Relaxed structures from a DFT study of CH3NC(CH3)NC adsorbed on Al/Rh-terminated RhAl(110)

They can include metastable forms and reference structures, such as a clean host or a free molecule. Learned potentials proposed many of the starting structures, and made any amorphous part.

A slab (Al32C4H6N2Rh32), relaxed in rev-vdW-DF2 with the first 32 atoms held:
76
Lattice="10.3569 0 0 -3.4523 9.7646 0 0 0 25" pbc="T T F"
Rh 0.863 1.221 6
Al 3.452 1.221 6
Rh 6.042 1.221 6
Al 8.631 1.221 6
Al 0 3.662 6
Rh 2.589 3.662 6
Al 5.178 3.662 6
Rh 7.768 3.662 6
Rh -0.863 6.103 6
Al 1.726 6.103 6
Rh 4.315 6.103 6
Al 6.905 6.103 6
Al -1.726 8.544 6
Rh 0.863 8.544 6
Al 3.452 8.544 6
Rh 6.042 8.544 6
Al 0 0 8.114
Rh 2.589 0 8.114
Al 5.178 0 8.114
Rh 7.768 0 8.114
Rh -0.863 2.441 8.114
Al 1.726 2.441 8.114
Rh 4.315 2.441 8.114
Al 6.905 2.441 8.114
Al -1.726 4.882 8.114
Rh 0.863 4.882 8.114
Al 3.452 4.882 8.114
Rh 6.042 4.882 8.114
Rh -2.589 7.324 8.114
Al 0 7.324 8.114
Rh 2.589 7.324 8.114
Al 5.179 7.324 8.114
Rh 0.857 1.225 10.179
Al 3.459 1.22 10.231
Rh 6.05 1.217 10.189
Al -0.012 3.651 10.231
Rh 2.573 3.669 10.197
Al 5.184 3.657 10.246
Rh 7.773 3.655 10.189
Rh -0.848 6.091 10.205
Al 1.716 6.11 10.236
Rh 4.302 6.115 10.197
Al 6.907 6.097 10.231
Rh 0.879 8.534 10.205
Rh 6.035 8.548 10.179
Al 3.457 8.559 10.231
Al 8.63 1.221 10.254
Al -1.713 8.535 10.252
Rh 2.582 0.023 12.23
Rh 4.322 2.417 12.244
Rh 6.066 4.883 12.244
Rh 7.742 7.322 12.23
Rh -0.842 2.466 12.258
Rh 0.909 4.964 12.325
Rh 2.526 7.252 12.327
Rh 4.298 9.736 12.259
Al 10.35 0.005 12.383
Al 6.907 2.439 12.426
Al 3.548 4.814 12.419
Al 1.738 2.463 12.455
Al -1.699 4.912 12.456
Al 5.16 7.304 12.455
Al 1.706 9.728 12.457
Al -0.151 7.428 12.963
C 1.794 6.054 13.753
N -0.195 7.441 14.933
H -1.909 8.638 14.903
N 1.69 6.12 15.024
C -1.248 8.169 15.643
C 0.717 6.794 15.658
H -1.858 7.494 16.265
H -0.831 8.964 16.282
C 0.709 6.777 17.153
H 1.555 6.186 17.517
H -0.227 6.342 17.535
H 0.779 7.798 17.559

A slab (Al32C4H6N2Rh32), relaxed in rev-vdW-DF2 with the first 32 atoms held:
76
Lattice="10.3569 0 0 -3.4523 9.7646 0 0 0 25" pbc="T T F"
Rh 0.863 1.221 6
Al 3.452 1.221 6
Rh 6.042 1.221 6
Al 8.631 1.221 6
Al 0 3.662 6
Rh 2.589 3.662 6
Al 5.178 3.662 6
Rh 7.768 3.662 6
Rh -0.863 6.103 6
Al 1.726 6.103 6
Rh 4.315 6.103 6
Al 6.905 6.103 6
Al -1.726 8.544 6
Rh 0.863 8.544 6
Al 3.452 8.544 6
Rh 6.042 8.544 6
Al 0 0 8.114
Rh 2.589 0 8.114
Al 5.178 0 8.114
Rh 7.768 0 8.114
Rh -0.863 2.441 8.114
Al 1.726 2.441 8.114
Rh 4.315 2.441 8.114
Al 6.905 2.441 8.114
Al -1.726 4.882 8.114
Rh 0.863 4.882 8.114
Al 3.452 4.882 8.114
Rh 6.042 4.882 8.114
Rh -2.589 7.324 8.114
Al 0 7.324 8.114
Rh 2.589 7.324 8.114
Al 5.179 7.324 8.114
Rh 0.87 1.208 10.192
Rh 6.029 1.226 10.18
Al 8.635 1.228 10.233
Al 5.156 3.645 10.227
Al 0.013 3.657 10.245
Rh 2.592 3.66 10.182
Rh 7.766 3.661 10.177
Rh -0.874 6.122 10.207
Al 1.739 6.103 10.244
Rh 4.328 6.088 10.209
Al 6.919 6.107 10.232
Rh 6.057 8.542 10.194
Rh 0.845 8.552 10.189
Al 3.436 8.555 10.234
Al 3.444 1.222 10.26
Al -1.734 8.539 10.274
Rh 7.756 0.055 12.234
Rh -0.841 2.42 12.247
Rh 0.929 4.884 12.246
Rh 2.559 7.338 12.239
Rh 4.317 2.485 12.259
Rh 6.127 4.879 12.261
Al 5.068 7.447 12.319
Rh -0.887 9.733 12.279
Al 5.172 0.02 12.419
Al 1.745 2.455 12.419
Al -1.615 4.818 12.404
Rh 7.656 7.186 12.409
Al 6.918 2.459 12.455
Al -0.037 7.306 12.459
Al 6.899 9.744 12.475
Al 3.565 4.962 12.866
C 6.318 6.21 13.735
N 3.748 5.271 14.834
H 1.775 4.55 14.91
N 5.855 6.323 14.914
C 4.773 5.76 15.516
C 2.575 4.84 15.608
H 2.81 3.973 16.246
H 2.189 5.655 16.239
C 4.791 5.797 17.014
H 4.604 4.799 17.439
H 5.764 6.165 17.356
H 4.006 6.466 17.403

A slab (Al32C4H6N2Rh32), relaxed in rev-vdW-DF2 with the first 32 atoms held:
76
Lattice="10.3569 0 0 -3.4523 9.7646 0 0 0 25" pbc="T T F"
Rh 0.863 1.221 6
Al 3.452 1.221 6
Rh 6.042 1.221 6
Al 8.631 1.221 6
Al 0 3.662 6
Rh 2.589 3.662 6
Al 5.178 3.662 6
Rh 7.768 3.662 6
Rh -0.863 6.103 6
Al 1.726 6.103 6
Rh 4.315 6.103 6
Al 6.905 6.103 6
Al -1.726 8.544 6
Rh 0.863 8.544 6
Al 3.452 8.544 6
Rh 6.042 8.544 6
Al 0 0 8.114
Rh 2.589 0 8.114
Al 5.178 0 8.114
Rh 7.768 0 8.114
Rh -0.863 2.441 8.114
Al 1.726 2.441 8.114
Rh 4.315 2.441 8.114
Al 6.905 2.441 8.114
Al -1.726 4.882 8.114
Rh 0.863 4.882 8.114
Al 3.452 4.882 8.114
Rh 6.042 4.882 8.114
Rh -2.589 7.324 8.114
Al 0 7.324 8.114
Rh 2.589 7.324 8.114
Al 5.179 7.324 8.114
Rh 0.862 1.22 10.181
Al 3.461 1.203 10.246
Rh 6.036 1.221 10.197
Al -0.003 3.657 10.249
Rh 2.587 3.659 10.178
Al 5.187 3.671 10.228
Rh 7.776 3.661 10.183
Rh -0.868 6.1 10.188
Al 1.707 6.083 10.231
Rh 4.272 6.133 10.206
Al 6.901 6.103 10.242
Al -1.718 8.544 10.241
Rh 0.909 8.518 10.22
Rh 6.044 8.545 10.185
Al 8.629 1.222 10.252
Al 3.46 8.573 10.255
Rh 4.319 2.456 12.227
Rh 0.865 4.882 12.248
Rh 6.041 4.886 12.235
Rh -0.848 9.758 12.241
Rh 7.757 0.007 12.262
Rh -0.859 2.437 12.262
Rh -2.59 7.324 12.254
Al 0.006 0.002 12.444
Al 1.719 2.429 12.405
Al 6.917 2.452 12.418
Al 3.475 4.857 12.397
Al -0.04 7.329 12.39
Rh 2.597 7.317 12.41
Al 5.221 7.321 12.404
Al 8.621 4.874 12.452
Al 5.151 0.07 12.865
C 2.496 7.562 14.217
H 4.388 2.239 14.554
N 5.05 0.278 14.912
C 4.585 1.573 15.415
N 2.347 7.904 15.393
C 1.913 9.139 15.808
H 3.645 1.469 15.98
H 5.345 2.058 16.049
C 1.83 9.358 17.284
H 5.937 0.424 17.591
H 0.806 9.632 17.581
H 2.13 8.448 17.812

A slab (Al32C4H6N2Rh32), relaxed in rev-vdW-DF2 with the first 32 atoms held:
76
Lattice="10.3569 0 0 -3.4523 9.7646 0 0 0 25" pbc="T T F"
Rh 0.863 1.221 6
Al 3.452 1.221 6
Rh 6.042 1.221 6
Al 8.631 1.221 6
Al 0 3.662 6
Rh 2.589 3.662 6
Al 5.178 3.662 6
Rh 7.768 3.662 6
Rh -0.863 6.103 6
Al 1.726 6.103 6
Rh 4.315 6.103 6
Al 6.905 6.103 6
Al -1.726 8.544 6
Rh 0.863 8.544 6
Al 3.452 8.544 6
Rh 6.042 8.544 6
Al 0 0 8.114
Rh 2.589 0 8.114
Al 5.178 0 8.114
Rh 7.768 0 8.114
Rh -0.863 2.441 8.114
Al 1.726 2.441 8.114
Rh 4.315 2.441 8.114
Al 6.905 2.441 8.114
Al -1.726 4.882 8.114
Rh 0.863 4.882 8.114
Al 3.452 4.882 8.114
Rh 6.042 4.882 8.114
Rh -2.589 7.324 8.114
Al 0 7.324 8.114
Rh 2.589 7.324 8.114
Al 5.179 7.324 8.114
Rh 0.833 1.242 10.212
Al 3.461 1.221 10.24
Rh 6.078 1.195 10.204
Rh 7.798 3.64 10.213
Rh 2.58 3.666 10.181
Al 5.176 3.659 10.241
Rh -0.857 6.095 10.181
Al 1.731 6.109 10.242
Rh 4.315 6.101 10.181
Al 6.902 6.111 10.24
Al -1.728 8.541 10.24
Rh 0.861 8.543 10.181
Al 3.435 8.52 10.226
Rh 6.004 8.57 10.204
Al 8.648 1.244 10.295
Al -0.003 3.657 10.275
Rh 2.598 0 12.245
Rh 4.315 2.443 12.243
Rh 0.876 4.903 12.246
Rh 6.039 4.891 12.245
Rh -2.588 7.324 12.242
Rh 2.598 7.336 12.249
Al 5.15 0.01 12.433
Rh 7.772 0.008 12.393
Al 1.774 2.424 12.375
Al 6.848 2.488 12.396
Al 3.468 4.887 12.428
Al 8.598 4.921 12.377
Al -0.002 7.341 12.429
Al 5.197 7.301 12.433
Al -3.39 9.726 12.395
Rh -0.836 2.477 12.495
C 8.126 0.51 14.133
H 0.521 4.524 14.398
N -0.618 2.759 14.684
N 8.43 0.927 15.247
C 0.2 3.859 15.22
C 9.209 1.991 15.608
H 1.112 3.475 15.709
H -0.364 4.473 15.94
C 9.397 2.19 17.084
H 0.107 2.201 17.351
H 8.975 3.154 17.409
H 8.897 1.383 17.628

A slab (Al32C4H6N2Rh32), relaxed in rev-vdW-DF2 with the first 32 atoms held:
76
Lattice="10.3569 0 0 -3.4523 9.7646 0 0 0 25" pbc="T T F"
Rh 0.863 1.221 6
Al 3.452 1.221 6
Rh 6.042 1.221 6
Al 8.631 1.221 6
Al 0 3.662 6
Rh 2.589 3.662 6
Al 5.178 3.662 6
Rh 7.768 3.662 6
Rh -0.863 6.103 6
Al 1.726 6.103 6
Rh 4.315 6.103 6
Al 6.905 6.103 6
Al -1.726 8.544 6
Rh 0.863 8.544 6
Al 3.452 8.544 6
Rh 6.042 8.544 6
Al 0 0 8.114
Rh 2.589 0 8.114
Al 5.178 0 8.114
Rh 7.768 0 8.114
Rh -0.863 2.441 8.114
Al 1.726 2.441 8.114
Rh 4.315 2.441 8.114
Al 6.905 2.441 8.114
Al -1.726 4.882 8.114
Rh 0.863 4.882 8.114
Al 3.452 4.882 8.114
Rh 6.042 4.882 8.114
Rh -2.589 7.324 8.114
Al 0 7.324 8.114
Rh 2.589 7.324 8.114
Al 5.179 7.324 8.114
Rh 0.856 1.234 10.183
Al 3.454 1.212 10.239
Rh 6.043 1.221 10.183
Al 8.623 1.21 10.245
Rh 2.552 3.692 10.234
Al 5.184 3.661 10.242
Rh 7.782 3.659 10.183
Rh -0.822 6.078 10.233
Rh 4.293 6.119 10.193
Al 6.896 6.101 10.24
Al -1.729 8.549 10.242
Rh 0.885 8.527 10.193
Rh 6.041 8.545 10.184
Al 3.468 8.567 10.218
Al 0.002 3.665 10.265
Al 1.714 6.085 10.257
Rh 2.579 0.007 12.245
Rh 4.321 2.42 12.246
Rh 9.49 2.434 12.239
Rh 6.052 4.874 12.246
Rh 7.746 7.321 12.246
Rh 2.546 7.257 12.308
Rh 4.29 9.73 12.253
Al 1.763 2.406 12.392
Al 6.887 2.428 12.419
Al 3.546 4.824 12.42
Al 8.585 4.905 12.391
Al -0.087 7.393 12.418
Al 6.898 9.743 12.419
Al 5.171 7.297 12.465
Al 1.705 9.748 12.462
Rh 0.855 4.872 12.632
C 1.887 6.381 13.863
H -0.702 2.64 14.425
N 0.483 4.371 14.699
N 1.764 6.235 15.122
C -0.292 3.255 15.248
C 1.03 5.187 15.582
H -1.146 3.613 15.848
H 0.335 2.595 15.871
C 0.891 5.026 17.064
H 1.291 4.056 17.397
H -0.167 5.059 17.368
H 1.434 5.83 17.569
